Crystal record: VCuI2H (P2/m)

This crystal was built from VCuBr2F (P2/m; itself a randomly generated crystal) by replacing Br by I, then replacing F by H.

Method
Structure relaxed by PBEsol in the program Quantum ESPRESSO. Also run on that structure: r2SCAN (our DFT code) and LDA (our DFT code).

Computing times, on virtual CPUs of a shared Intel Xeon (Granite Rapids) server
Method | k-points | One run
PBEsol (Quantum ESPRESSO) | 6×6×4 | not given
LDA (our DFT code) | 6×6×4 | 5.7 min on 2 CPUs
r2SCAN (our DFT code) | 6×6×4 | 3.6 min on 4 CPUs
HSE06 (our DFT code) | 3×3×2 | 9.6 min on 2 CPUs
One run is the wall time to compute the 10-atom cell from scratch, at fixed geometry with those k-points, plus any analysis of its bands, orbitals and charges, which differs between methods.

A machine-learned potential finds that this structure, once disturbed, distorts and gains at least 279 meV per atom. Spin-orbit coupling is left out of the properties listed below, though the crystal holds I. The formation energy's elemental references include the I2 molecule. The spins were started antiparallel, and another order may lie lower.

Properties
Band gap (eV): r2SCAN gives 0.42, LDA gives 0.00
Formation energy (eV/atom): PBEsol gives 0.045
Volume per atom (Å³): PBEsol gives 20.46

Stability
In PBEsol it is unstable against its elements.

Structure
data_VCuI2H
_symmetry_space_group_name_H-M 'P2/m'
_symmetry_Int_Tables_number 10
_cell_length_a 3.712
_cell_length_b 3.711
_cell_length_c 7.577
_cell_angle_alpha 90
_cell_angle_beta 101.38
_cell_angle_gamma 90
loop_
_atom_site_label
_atom_site_fract_x
_atom_site_fract_y
_atom_site_fract_z
H1 0 0.5 0
V1 0.5 0.5 0
Cu1 0.5 0.5 0.5
I1 0.6763 0 0.2744

V has 2 H at 1.86 and 4 I at 2.77 Å; Cu has 4 I at 2.69 Å.